Relaxed structures from a DFT study of an adatom of Hf on free-standing monolayer 2H-MoTe2

They can include metastable forms and reference structures, such as a clean host or a free molecule. Learned potentials proposed many of the starting structures, and made any amorphous part.

A slab (HfMo36Te72, charge +1, net moment 1 μB), relaxed in HSE06:
109
Lattice="21.0747 0 0 -10.5374 18.2512 0 0 0 20" pbc="T T F"
Te 10.537 2.03 7.237
Te 14.052 2.03 7.247
Te 8.782 5.07 7.234
Te 12.293 5.07 7.232
Te 15.806 5.066 7.246
Te -3.513 8.111 7.236
Te 3.515 8.109 7.24
Te 7.027 8.11 7.236
Te 10.537 8.111 7.231
Te 14.049 8.111 7.232
Te -5.269 11.154 7.235
Te -1.756 11.153 7.238
Te 1.759 11.153 7.24
Te 5.271 11.154 7.239
Te 8.784 11.154 7.246
Te 12.291 11.155 7.246
Te 0.001 14.198 7.24
Te -1.757 17.241 7.241
Te 1.758 17.24 7.24
Te 0.002 2.009 7.331
Te 3.514 2.029 7.272
Te 7.022 2.031 7.252
Te 17.559 2.028 7.261
Te -1.758 5.061 7.259
Te 1.763 5.058 7.265
Te 5.27 5.066 7.252
Te 0.002 8.099 7.25
Te -7.033 14.198 7.259
Te -3.522 14.204 7.25
Te 3.524 14.202 7.251
Te 7.036 14.199 7.265
Te 10.535 14.193 7.26
Te -8.796 17.248 7.331
Te -5.276 17.249 7.265
Te 5.278 17.246 7.265
Te 8.8 17.248 7.329
Mo 7.034 0.003 9.041
Mo 10.538 0.003 9.027
Mo 14.041 0.003 9.038
Mo 8.786 3.047 9.028
Mo 12.291 3.047 9.026
Mo 15.802 3.043 9.045
Mo -3.517 6.092 9.034
Mo 0.002 6.072 9.049
Mo 3.519 6.091 9.041
Mo 7.031 6.085 9.028
Mo 10.538 6.084 9.021
Mo 14.045 6.085 9.023
Mo -5.27 9.125 9.023
Mo -1.759 9.124 9.027
Mo 1.761 9.124 9.03
Mo 5.271 9.125 9.027
Mo 8.784 9.121 9.025
Mo 12.292 9.121 9.023
Mo -7.02 12.159 9.034
Mo -3.515 12.165 9.027
Mo 0.001 12.168 9.025
Mo 3.516 12.166 9.03
Mo 7.023 12.159 9.037
Mo 10.537 12.164 9.044
Mo -5.278 15.217 9.049
Mo -1.755 15.214 9.03
Mo 1.757 15.213 9.03
Mo -0.001 -0.001 9.146
Mo 3.539 0.027 9.08
Mo 17.542 0.029 9.074
Mo 5.273 3.045 9.052
Mo 1.793 3.051 9.081
Mo 19.278 3.051 9.068
Mo 5.277 15.214 9.051
Mo 8.797 15.177 9.074
Mo 12.281 15.17 9.068
Te 7.046 2.034 10.827
Te 10.539 2.032 10.815
Te 14.033 2.035 10.823
Te -1.775 5.102 10.84
Te 1.775 5.105 10.846
Te 5.284 5.085 10.827
Te 8.789 5.074 10.815
Te 12.29 5.074 10.813
Te 15.793 5.084 10.82
Te -3.518 8.122 10.818
Te 0 8.119 10.819
Te 3.519 8.123 10.822
Te 7.029 8.112 10.815
Te 10.539 8.107 10.813
Te 14.048 8.111 10.811
Te -5.263 11.144 10.818
Te 5.264 11.145 10.821
Te 8.779 11.135 10.823
Te 12.299 11.136 10.819
Te -1.755 11.154 10.813
Te 1.755 11.155 10.815
Te -7.006 14.163 10.839
Te -3.506 14.191 10.819
Te 0 14.194 10.815
Te 3.506 14.191 10.822
Te 7.008 14.164 10.841
Te -5.229 17.236 10.846
Te -1.743 17.237 10.822
Te 1.747 17.237 10.821
Te 5.233 17.238 10.842
Te 3.549 2.049 10.876
Te -0.004 2.109 10.86
Te 17.527 2.05 10.87
Te 10.539 14.153 10.869
Te -8.712 17.192 10.86
Te 8.715 17.199 10.873
Hf 0.002 0 12.769

A slab (HfMo36Te72, charge +2, net moment 2 μB), relaxed in r2SCAN+rVV10:
109
Lattice="21.2375 0 0 -10.6187 18.3922 0 0 0 20" pbc="T T F"
Te 10.62 2.05 7.334
Te 7.081 2.051 7.347
Te 14.158 2.051 7.349
Te 5.317 5.107 7.347
Te 8.853 5.111 7.333
Te 12.387 5.111 7.333
Te 15.922 5.107 7.349
Te -3.544 8.173 7.337
Te 0.001 8.162 7.348
Te 3.545 8.173 7.336
Te 7.085 8.172 7.334
Te 10.619 8.171 7.333
Te 14.154 8.172 7.335
Te -5.313 11.236 7.336
Te -1.772 11.239 7.336
Te 1.773 11.239 7.336
Te 5.314 11.237 7.336
Te 8.855 11.235 7.349
Te 12.384 11.235 7.349
Te -3.55 14.311 7.347
Te 0.001 14.309 7.336
Te 3.552 14.312 7.348
Te -1.768 17.376 7.336
Te 1.77 17.376 7.336
Te 0 2.048 7.415
Te 3.55 2.05 7.36
Te 17.688 2.05 7.36
Te -1.779 5.105 7.358
Te 1.78 5.105 7.357
Te -7.088 14.298 7.357
Te 7.089 14.3 7.358
Te 10.619 14.293 7.36
Te -8.845 17.368 7.415
Te -5.308 17.381 7.356
Te 5.309 17.382 7.358
Te 8.846 17.369 7.416
Mo 7.091 0.005 9.144
Mo 10.619 0.007 9.133
Mo 14.147 0.006 9.145
Mo 8.855 3.072 9.136
Mo 12.383 3.073 9.137
Mo 3.551 6.138 9.144
Mo 7.088 6.132 9.136
Mo 10.619 6.131 9.133
Mo 14.15 6.132 9.137
Mo 17.688 6.139 9.146
Mo -1.775 9.194 9.135
Mo 1.776 9.194 9.134
Mo 5.315 9.194 9.133
Mo 8.853 9.188 9.136
Mo 12.386 9.188 9.137
Mo 15.923 9.194 9.134
Mo 7.079 12.249 9.145
Mo 14.16 12.249 9.145
Mo -3.545 12.258 9.134
Mo 0.001 12.262 9.13
Mo 3.546 12.259 9.134
Mo -1.769 15.333 9.134
Mo 1.77 15.334 9.134
Mo 0.001 0.001 9.206
Mo 3.575 0.03 9.18
Mo 17.664 0.032 9.182
Mo 1.813 3.08 9.181
Mo 5.315 3.069 9.157
Mo 15.923 3.069 9.16
Mo 19.424 3.08 9.181
Mo 0.001 6.116 9.152
Mo 10.619 12.255 9.159
Mo -5.323 15.335 9.151
Mo 5.324 15.335 9.153
Mo 8.859 15.283 9.182
Mo 12.38 15.281 9.18
Te 10.619 2.048 10.933
Te -0.001 2.126 10.932
Te 7.103 2.051 10.941
Te 14.135 2.051 10.942
Te 5.328 5.127 10.941
Te 8.856 5.113 10.934
Te 12.382 5.113 10.935
Te 15.911 5.127 10.943
Te -3.546 8.188 10.937
Te 0.001 8.182 10.932
Te 3.548 8.187 10.935
Te 7.083 8.172 10.933
Te 10.619 8.166 10.935
Te 14.155 8.173 10.934
Te -5.302 11.228 10.936
Te -1.768 11.241 10.928
Te 1.769 11.241 10.928
Te 5.303 11.227 10.936
Te 8.843 11.215 10.942
Te 12.395 11.216 10.942
Te -3.533 14.302 10.931
Te 0.001 14.304 10.928
Te 3.534 14.302 10.931
Te -8.775 17.328 10.931
Te 8.779 17.332 10.933
Te -1.755 17.371 10.935
Te 1.756 17.371 10.936
Te 3.578 2.066 10.979
Te 17.66 2.067 10.982
Te -1.792 5.152 10.957
Te 1.793 5.152 10.957
Te -7.053 14.264 10.956
Te 7.054 14.264 10.957
Te 10.62 14.261 10.981
Te -5.26 17.369 10.956
Te 5.262 17.37 10.957
Hf 0.005 0 12.667

A slab (HfMo36Te72, charge +2), relaxed in r2SCAN+rVV10:
109
Lattice="21.2375 0 0 -10.6187 18.3922 0 0 0 20" pbc="T T F"
Te 3.554 2.051 7.34
Te 7.085 2.051 7.33
Te 10.623 2.051 7.318
Te 14.164 2.054 7.341
Te 5.318 5.111 7.331
Te 8.857 5.114 7.316
Te 12.391 5.114 7.323
Te 15.926 5.108 7.346
Te -3.544 8.168 7.337
Te -0.003 8.157 7.342
Te 3.544 8.173 7.322
Te 7.088 8.175 7.32
Te 10.624 8.175 7.324
Te 14.156 8.174 7.332
Te -5.317 11.239 7.336
Te -1.776 11.236 7.33
Te 1.77 11.235 7.323
Te 5.314 11.235 7.322
Te 8.861 11.24 7.344
Te 12.386 11.239 7.347
Te -3.557 14.311 7.341
Te -0.004 14.306 7.322
Te 3.55 14.31 7.334
Te 7.087 14.295 7.341
Te -1.77 17.374 7.32
Te 1.768 17.376 7.32
Te 5.306 17.382 7.34
Te 0.002 2.038 7.419
Te 17.7 2.055 7.366
Te -1.778 5.09 7.369
Te 1.777 5.103 7.351
Te -7.1 14.307 7.369
Te 10.63 14.3 7.365
Te -8.854 17.376 7.419
Te -5.313 17.38 7.351
Te 8.846 17.368 7.422
Mo 7.093 0.008 9.129
Mo 10.619 0.007 9.116
Mo 14.146 0.002 9.132
Mo 5.32 3.071 9.139
Mo 8.858 3.075 9.118
Mo 12.385 3.074 9.124
Mo 3.553 6.139 9.13
Mo 7.092 6.134 9.119
Mo 10.622 6.132 9.12
Mo 14.153 6.132 9.132
Mo 17.688 6.134 9.148
Mo -1.774 9.191 9.131
Mo 1.776 9.192 9.123
Mo 5.316 9.193 9.119
Mo 8.854 9.188 9.126
Mo 12.386 9.191 9.133
Mo 15.925 9.194 9.132
Mo 7.075 12.249 9.134
Mo -3.546 12.26 9.13
Mo 0 12.261 9.119
Mo 3.545 12.255 9.119
Mo 14.156 12.251 9.149
Mo -1.771 15.334 9.122
Mo 1.766 15.334 9.118
Mo 5.325 15.337 9.137
Mo 0.001 0.002 9.22
Mo 3.57 0.046 9.167
Mo 17.646 0.028 9.174
Mo 1.826 3.07 9.167
Mo 15.927 3.072 9.157
Mo 19.443 3.065 9.2
Mo 0 6.112 9.152
Mo 10.624 12.259 9.159
Mo -5.325 15.336 9.151
Mo 8.85 15.267 9.173
Mo 12.372 15.305 9.2
Te 10.618 2.048 10.917
Te 14.132 2.048 10.93
Te 7.107 2.054 10.924
Te 1.801 5.146 10.944
Te 5.333 5.127 10.924
Te 8.857 5.113 10.918
Te 12.38 5.112 10.925
Te 15.909 5.126 10.944
Te -3.544 8.187 10.935
Te 0.004 8.182 10.927
Te 3.549 8.185 10.923
Te 7.083 8.171 10.919
Te 10.618 8.165 10.926
Te 14.156 8.172 10.93
Te -5.3 11.229 10.935
Te -1.766 11.242 10.921
Te 1.769 11.24 10.915
Te 5.3 11.224 10.923
Te 8.84 11.215 10.933
Te 12.394 11.215 10.945
Te -3.531 14.305 10.926
Te 0 14.305 10.914
Te 3.531 14.301 10.912
Te 8.744 17.309 10.916
Te -5.262 17.379 10.943
Te -1.755 17.373 10.92
Te 1.751 17.37 10.92
Te 0.039 2.114 10.959
Te 3.594 2.075 10.974
Te 17.658 2.059 10.983
Te -1.787 5.149 10.961
Te -7.054 14.271 10.96
Te 7.043 14.257 10.95
Te 10.612 14.264 10.986
Te -8.772 17.368 10.958
Te 5.248 17.363 10.951
Hf 10.538 18.346 12.684

A slab (HfMo36Te72, charge +2, net moment 2 μB), relaxed in r2SCAN+rVV10:
109
Lattice="21.2375 0 0 -10.6187 18.3922 0 0 0 20" pbc="T T F"
Te 7.077 2.036 7.547
Te 10.619 2.036 7.547
Te 5.305 5.106 7.545
Te 8.848 5.106 7.519
Te 12.391 5.106 7.546
Te 3.532 8.177 7.548
Te 7.076 8.175 7.519
Te 10.62 8.175 7.518
Te 14.164 8.176 7.548
Te 5.303 11.243 7.547
Te 8.848 11.243 7.547
Te 12.393 11.243 7.548
Te 3.538 2.037 7.611
Te 14.158 2.037 7.612
Te 1.764 5.111 7.611
Te 15.933 5.111 7.611
Te -3.534 8.145 7.603
Te -0.007 8.144 7.603
Te -5.309 11.24 7.567
Te -1.771 11.228 7.578
Te 1.768 11.24 7.567
Te -7.103 14.325 7.604
Te -3.551 14.31 7.578
Te 0.009 14.31 7.577
Te 3.562 14.325 7.604
Te 7.074 14.308 7.61
Te 10.623 14.308 7.61
Te -5.339 17.379 7.603
Te -1.771 17.369 7.568
Te 1.797 17.379 7.603
Te -1.771 5.032 7.729
Te -8.917 17.409 7.73
Te 5.374 17.408 7.728
Te -0.012 2.038 7.813
Te 17.707 2.038 7.811
Te 8.848 17.381 7.814
Mo 8.848 3.07 9.332
Mo 7.086 6.135 9.32
Mo 10.61 6.135 9.32
Mo 5.314 9.193 9.331
Mo 8.849 9.185 9.32
Mo 12.382 9.192 9.332
Mo 3.55 0.013 9.446
Mo 7.082 0.007 9.366
Mo 10.614 0.007 9.366
Mo 14.146 0.012 9.446
Mo 5.338 3.074 9.364
Mo 12.358 3.074 9.364
Mo 0.017 6.133 9.446
Mo 17.679 6.134 9.446
Mo 3.561 6.15 9.363
Mo 14.136 6.15 9.364
Mo -1.771 9.191 9.389
Mo 1.776 9.196 9.366
Mo 15.92 9.196 9.366
Mo 7.07 12.232 9.363
Mo 10.626 12.233 9.364
Mo -3.543 12.26 9.367
Mo 0.002 12.26 9.367
Mo 3.543 12.253 9.366
Mo 14.154 12.253 9.366
Mo -5.314 15.329 9.389
Mo -1.771 15.328 9.367
Mo 1.772 15.329 9.389
Mo 5.317 15.311 9.446
Mo 12.379 15.31 9.446
Mo 1.872 3.125 9.455
Mo 15.825 3.125 9.455
Mo 8.849 15.203 9.454
Mo 17.702 0.006 9.623
Mo 21.227 0.007 9.624
Mo 19.465 3.054 9.623
Te 5.351 5.133 11.144
Te 8.848 5.119 11.121
Te 12.345 5.133 11.144
Te 7.088 8.168 11.121
Te 10.609 8.168 11.122
Te 8.848 11.19 11.143
Te 3.665 2.065 11.226
Te 7.113 2.055 11.153
Te 10.583 2.055 11.153
Te 14.032 2.065 11.225
Te 1.851 5.207 11.226
Te 15.846 5.206 11.226
Te -3.557 8.216 11.196
Te 0.016 8.216 11.196
Te 3.567 8.198 11.152
Te 14.13 8.198 11.152
Te -5.311 11.239 11.163
Te -1.771 11.25 11.169
Te 1.77 11.238 11.163
Te 5.302 11.203 11.153
Te 12.394 11.203 11.153
Te 7.034 14.184 11.226
Te 10.662 14.184 11.228
Te -7.052 14.269 11.196
Te -3.532 14.299 11.169
Te -0.01 14.299 11.17
Te 3.511 14.269 11.195
Te -5.266 17.363 11.197
Te -1.771 17.371 11.162
Te 1.724 17.363 11.197
Te -1.771 5.203 11.286
Te -8.769 17.323 11.287
Te 5.227 17.323 11.287
Te 0.266 2.2 11.356
Te 17.434 2.195 11.357
Te 8.845 17.062 11.351
Hf 19.474 1.017 12.482

A slab (HfMo36Te72, charge +2, net moment 2 μB), relaxed in HSE06:
109
Lattice="21.0747 0 0 -10.5374 18.2512 0 0 0 20" pbc="T T F"
Te 7.025 2.034 7.342
Te 10.538 2.033 7.326
Te 14.051 2.034 7.342
Te 5.274 5.066 7.342
Te 8.784 5.071 7.324
Te 12.292 5.071 7.324
Te 15.802 5.066 7.342
Te -3.516 8.109 7.327
Te 0.001 8.097 7.339
Te 3.518 8.109 7.328
Te 7.03 8.109 7.326
Te 10.538 8.109 7.324
Te 14.046 8.109 7.326
Te -5.272 11.15 7.327
Te -1.758 11.152 7.325
Te 1.76 11.152 7.325
Te 5.274 11.15 7.327
Te 8.787 11.151 7.342
Te 12.289 11.151 7.342
Te -3.524 14.202 7.339
Te 0.001 14.198 7.325
Te 3.526 14.202 7.34
Te -1.755 17.242 7.327
Te 1.757 17.242 7.327
Te 0.001 2.029 7.415
Te 3.522 2.032 7.358
Te 17.555 2.032 7.357
Te -1.765 5.063 7.353
Te 1.766 5.063 7.353
Te -7.034 14.19 7.353
Te 7.036 14.191 7.353
Te 10.538 14.186 7.357
Te -8.779 17.236 7.416
Te -5.268 17.248 7.353
Te 5.271 17.248 7.353
Te 8.781 17.237 7.416
Mo 7.037 0.003 9.131
Mo 10.538 0.005 9.117
Mo 14.039 0.003 9.131
Mo 5.273 3.044 9.146
Mo 8.787 3.048 9.121
Mo 12.289 3.048 9.12
Mo 15.804 3.044 9.146
Mo 0.001 6.068 9.14
Mo 3.522 6.091 9.131
Mo 7.034 6.085 9.121
Mo 10.538 6.084 9.116
Mo 14.042 6.084 9.12
Mo 17.554 6.092 9.131
Mo -1.761 9.122 9.117
Mo 1.762 9.123 9.118
Mo 5.274 9.123 9.117
Mo 8.785 9.118 9.121
Mo 12.291 9.118 9.12
Mo 15.803 9.123 9.117
Mo -3.517 12.163 9.117
Mo 0.001 12.167 9.112
Mo 3.518 12.164 9.117
Mo 7.023 12.155 9.131
Mo 10.538 12.164 9.146
Mo 14.054 12.155 9.131
Mo -5.281 15.217 9.14
Mo -1.755 15.215 9.117
Mo 1.756 15.215 9.118
Mo 5.283 15.217 9.14
Mo 0.001 0 9.204
Mo 3.546 0.03 9.172
Mo 17.531 0.031 9.172
Mo 1.799 3.054 9.172
Mo 19.277 3.054 9.171
Mo 8.793 15.166 9.172
Mo 12.284 15.165 9.172
Te 7.05 2.034 10.92
Te 10.538 2.031 10.909
Te 14.026 2.034 10.92
Te 0 2.11 10.917
Te -1.779 5.114 10.936
Te 1.78 5.114 10.937
Te 5.287 5.088 10.92
Te 8.789 5.074 10.911
Te 12.287 5.074 10.911
Te 15.789 5.088 10.92
Te -3.518 8.125 10.913
Te 0.001 8.121 10.908
Te 3.52 8.125 10.913
Te 7.029 8.11 10.909
Te 10.538 8.103 10.911
Te 14.048 8.11 10.909
Te -5.259 11.14 10.913
Te 5.261 11.141 10.913
Te 8.775 11.129 10.92
Te 12.301 11.129 10.919
Te -1.753 11.154 10.903
Te 1.755 11.154 10.903
Te -6.997 14.153 10.937
Te -3.503 14.19 10.908
Te 0.001 14.193 10.904
Te 3.505 14.191 10.908
Te 6.999 14.153 10.937
Te -8.709 17.195 10.917
Te -5.218 17.235 10.937
Te -1.74 17.236 10.913
Te 1.742 17.236 10.913
Te 5.22 17.235 10.937
Te 8.711 17.196 10.918
Te 3.551 2.049 10.964
Te 17.525 2.05 10.964
Te 10.538 14.151 10.964
Hf 0.002 0 12.676

A slab (HfMo36Te72, charge +2), relaxed in HSE06:
109
Lattice="21.0747 0 0 -10.5374 18.2512 0 0 0 20" pbc="T T F"
Te 3.525 2.035 7.34
Te 7.029 2.034 7.332
Te 10.54 2.034 7.321
Te 14.054 2.037 7.343
Te 1.762 5.063 7.349
Te 5.276 5.07 7.332
Te 8.787 5.073 7.319
Te 12.295 5.073 7.325
Te 15.802 5.068 7.345
Te -3.518 8.106 7.334
Te -0.004 8.095 7.34
Te 3.515 8.11 7.321
Te 7.032 8.111 7.32
Te 10.541 8.111 7.324
Te 14.047 8.11 7.332
Te -1.763 11.149 7.329
Te 1.755 11.15 7.322
Te 5.271 11.149 7.32
Te -5.276 11.152 7.334
Te 8.79 11.153 7.342
Te 12.29 11.152 7.345
Te -3.529 14.201 7.34
Te -0.004 14.196 7.322
Te 3.521 14.201 7.334
Te 7.031 14.186 7.34
Te -5.271 17.246 7.349
Te -1.756 17.24 7.323
Te 1.753 17.242 7.322
Te 5.263 17.249 7.341
Te 0.001 2.023 7.413
Te 17.56 2.038 7.362
Te -1.766 5.054 7.363
Te -7.043 14.195 7.364
Te 10.546 14.189 7.36
Te -8.784 17.24 7.414
Te 8.775 17.234 7.415
Mo 7.037 0.005 9.123
Mo 10.536 0.005 9.112
Mo 14.036 0 9.126
Mo 5.276 3.046 9.133
Mo 8.788 3.049 9.114
Mo 12.289 3.049 9.119
Mo 15.806 3.047 9.149
Mo -0.001 6.067 9.141
Mo 3.523 6.092 9.123
Mo 7.034 6.086 9.113
Mo 10.539 6.085 9.115
Mo 14.043 6.084 9.125
Mo 17.552 6.088 9.139
Mo -1.761 9.121 9.122
Mo 1.76 9.121 9.115
Mo 5.272 9.123 9.111
Mo 8.785 9.118 9.118
Mo 12.29 9.12 9.125
Mo 15.802 9.124 9.124
Mo -3.519 12.165 9.122
Mo -0.001 12.167 9.111
Mo 3.516 12.161 9.111
Mo 7.018 12.156 9.125
Mo 10.541 12.166 9.148
Mo 14.049 12.157 9.138
Mo -5.284 15.217 9.142
Mo -1.758 15.215 9.116
Mo 1.752 15.216 9.112
Mo 5.283 15.218 9.13
Mo -0.001 -0.001 9.204
Mo 3.542 0.042 9.159
Mo 17.514 0.028 9.165
Mo 1.807 3.046 9.159
Mo 19.289 3.043 9.185
Mo 8.781 15.153 9.164
Mo 12.28 15.184 9.185
Te 7.05 2.036 10.911
Te 10.536 2.031 10.905
Te 14.025 2.031 10.917
Te 0.028 2.096 10.931
Te -1.775 5.109 10.942
Te 1.784 5.107 10.929
Te 5.288 5.087 10.91
Te 8.787 5.074 10.905
Te 12.285 5.073 10.912
Te 15.787 5.086 10.928
Te -3.518 8.124 10.919
Te 0.003 8.119 10.91
Te 3.52 8.123 10.907
Te 7.027 8.109 10.904
Te 10.535 8.103 10.911
Te 14.046 8.11 10.914
Te -5.261 11.143 10.919
Te 5.258 11.138 10.908
Te 8.771 11.131 10.916
Te 12.298 11.13 10.927
Te -1.753 11.155 10.906
Te 1.754 11.153 10.9
Te 6.99 14.148 10.934
Te -7 14.16 10.942
Te -3.505 14.194 10.911
Te -0.001 14.194 10.901
Te 3.503 14.19 10.899
Te -8.709 17.228 10.932
Te -5.223 17.243 10.929
Te -1.743 17.238 10.908
Te 1.737 17.235 10.909
Te 5.21 17.23 10.935
Te 8.684 17.18 10.898
Te 17.525 2.043 10.966
Te 3.561 2.056 10.957
Te 10.532 14.156 10.966
Hf 10.474 18.216 12.681

A slab (HfMo36Te72), relaxed in r2SCAN+rVV10:
109
Lattice="21.2375 0 0 -10.6187 18.3922 0 0 0 20" pbc="T T F"
Te 17.698 2.345 7.956
Te 3.36 14.198 8.075
Te 10.798 14.198 8.076
Te 3.542 2.049 8.214
Te 10.615 2.049 8.213
Te -0.004 2.098 8.208
Te 7.079 2.052 8.205
Te 14.161 2.098 8.206
Te 1.782 5.13 8.201
Te 5.314 5.111 8.199
Te 8.844 5.111 8.198
Te 12.375 5.131 8.2
Te -1.745 5.191 8.205
Te 15.903 5.191 8.205
Te -3.54 8.206 8.195
Te -0.006 8.196 8.186
Te 3.537 8.169 8.196
Te 7.079 8.174 8.21
Te 10.621 8.169 8.196
Te 14.163 8.197 8.185
Te -5.296 11.244 8.193
Te -1.784 11.244 8.192
Te 1.73 11.207 8.203
Te 5.285 11.229 8.207
Te 8.873 11.228 8.206
Te 12.427 11.208 8.205
Te -7.02 14.3 8.201
Te -3.54 14.307 8.192
Te -0.059 14.3 8.2
Te 7.08 14.269 8.225
Te 5.209 17.34 8.236
Te 8.95 17.341 8.235
Te -8.812 17.36 8.217
Te -5.291 17.379 8.193
Te -1.788 17.379 8.191
Te 1.733 17.361 8.215
Mo 7.079 0.005 9.999
Mo 0.088 0.076 10.001
Mo 14.07 0.077 9.999
Hf 17.699 0.565 10.001
Mo 1.769 3.095 10
Mo 5.313 3.076 9.999
Mo 8.844 3.076 9.998
Mo 12.389 3.095 9.998
Mo -1.761 3.162 10
Mo 15.918 3.161 9.999
Mo 3.552 6.138 9.997
Mo 7.079 6.128 9.997
Mo 10.605 6.137 9.997
Mo -3.54 6.184 9.997
Mo 0.026 6.187 9.997
Mo 14.131 6.188 9.997
Mo -5.311 9.214 9.995
Mo -1.77 9.214 9.995
Mo 1.758 9.178 9.996
Mo 5.292 9.194 9.996
Mo 8.866 9.194 9.996
Mo 12.4 9.177 9.996
Mo 7.08 12.199 9.997
Mo -7.048 12.257 9.996
Mo -3.54 12.267 9.996
Mo -0.032 12.257 9.995
Mo 3.487 12.252 9.996
Mo 10.67 12.252 9.997
Mo 4.913 15.096 9.999
Mo 9.248 15.097 10
Mo -8.807 15.266 9.999
Mo -5.278 15.341 9.998
Mo -1.802 15.341 9.997
Mo 1.729 15.268 9.997
Mo 7.081 16.354 10
Mo -7.042 18.381 10
Mo -0.037 18.381 9.998
Te 3.543 2.05 11.785
Te 10.615 2.049 11.784
Te -0.004 2.099 11.793
Te 7.079 2.052 11.793
Te 14.161 2.099 11.792
Te 1.782 5.132 11.795
Te 5.314 5.112 11.797
Te 8.844 5.112 11.797
Te 12.375 5.132 11.795
Te -1.745 5.193 11.791
Te 15.902 5.193 11.791
Te -3.54 8.208 11.797
Te -0.006 8.198 11.806
Te 3.536 8.17 11.797
Te 7.079 8.175 11.783
Te 10.622 8.169 11.797
Te 14.163 8.198 11.807
Te -5.295 11.244 11.799
Te -1.784 11.244 11.799
Te 1.73 11.207 11.788
Te 5.285 11.228 11.787
Te 8.873 11.228 11.788
Te 12.428 11.207 11.789
Te -7.019 14.298 11.795
Te -3.539 14.305 11.802
Te -0.059 14.298 11.793
Te 7.08 14.268 11.773
Te 5.208 17.339 11.764
Te 8.95 17.34 11.766
Te -8.812 17.359 11.783
Te -5.29 17.377 11.805
Te -1.788 17.377 11.805
Te 1.732 17.36 11.782
Te 3.359 14.197 11.92
Te 10.799 14.196 11.922
Te 17.697 2.347 12.044

A slab (HfMo36Te72), relaxed in HSE06:
109
Lattice="21.0747 0 0 -10.5374 18.2512 0 0 0 20" pbc="T T F"
Te 17.565 2.339 7.956
Te 3.329 14.079 8.087
Te 10.726 14.079 8.088
Te 3.52 2.03 8.223
Te 7.028 2.033 8.214
Te 10.536 2.03 8.223
Te 0.002 2.082 8.215
Te 14.054 2.082 8.215
Te 1.774 5.091 8.21
Te 5.278 5.069 8.207
Te 8.778 5.069 8.207
Te 12.282 5.091 8.21
Te -1.726 5.153 8.213
Te 15.781 5.154 8.213
Te -3.51 8.141 8.206
Te -0.003 8.131 8.195
Te 3.512 8.102 8.207
Te 7.028 8.108 8.222
Te 10.544 8.102 8.207
Te 14.058 8.131 8.195
Te 1.717 11.114 8.214
Te 5.246 11.136 8.216
Te 8.81 11.136 8.216
Te 12.339 11.115 8.215
Te -5.251 11.153 8.203
Te -1.768 11.153 8.203
Te -6.959 14.184 8.209
Te -3.51 14.191 8.203
Te -0.061 14.184 8.209
Te 7.028 14.153 8.24
Te -8.736 17.221 8.226
Te -5.245 17.24 8.2
Te -1.774 17.24 8.2
Te 1.716 17.221 8.225
Te 5.16 17.194 8.247
Te 8.895 17.195 8.248
Mo 7.028 0 10
Mo 0.1 0.079 10.001
Mo 13.955 0.078 10
Hf 17.564 0.572 10
Mo -1.738 3.14 10
Mo 1.758 3.07 10
Mo 5.276 3.051 10
Mo 8.78 3.051 10
Mo 12.298 3.07 10
Mo 15.793 3.14 10
Mo -3.51 6.134 9.999
Mo 0.031 6.14 10
Mo 3.531 6.086 10
Mo 7.028 6.076 10
Mo 10.525 6.086 10
Mo 14.024 6.14 10
Mo -5.267 9.139 10
Mo -1.752 9.139 9.999
Mo 1.745 9.101 10
Mo 5.251 9.12 10
Mo 8.804 9.12 10
Mo 12.311 9.101 10
Mo 3.46 12.147 10
Mo 7.028 12.093 10
Mo 10.595 12.147 10
Mo -6.987 12.158 10
Mo -3.51 12.167 10
Mo -0.032 12.158 10
Mo 4.872 14.973 10
Mo 9.184 14.974 10.001
Mo -8.73 15.142 10.001
Mo 1.71 15.142 10
Mo -5.233 15.219 10
Mo -1.786 15.219 10
Mo 7.027 16.226 10
Mo -6.981 18.235 10.001
Mo -0.039 18.234 10
Te 3.52 2.03 11.778
Te 7.028 2.033 11.787
Te 10.536 2.03 11.777
Te 0.002 2.083 11.786
Te 14.054 2.082 11.785
Te 1.773 5.091 11.79
Te 5.277 5.069 11.793
Te 8.779 5.069 11.793
Te 12.282 5.091 11.79
Te -1.726 5.154 11.786
Te 15.782 5.154 11.786
Te -3.51 8.141 11.793
Te -0.003 8.131 11.804
Te 3.511 8.102 11.793
Te 7.028 8.108 11.778
Te 10.544 8.102 11.793
Te 14.058 8.131 11.805
Te 1.716 11.114 11.785
Te 5.245 11.136 11.784
Te 8.81 11.136 11.785
Te 12.339 11.114 11.785
Te -5.251 11.153 11.797
Te -1.768 11.153 11.796
Te -6.959 14.183 11.791
Te -3.51 14.191 11.797
Te -0.061 14.183 11.791
Te 7.027 14.153 11.761
Te -8.736 17.221 11.775
Te -5.245 17.24 11.801
Te -1.774 17.24 11.801
Te 1.716 17.221 11.775
Te 5.16 17.194 11.754
Te 8.894 17.195 11.754
Te 3.329 14.079 11.913
Te 10.726 14.079 11.913
Te 17.565 2.34 12.044
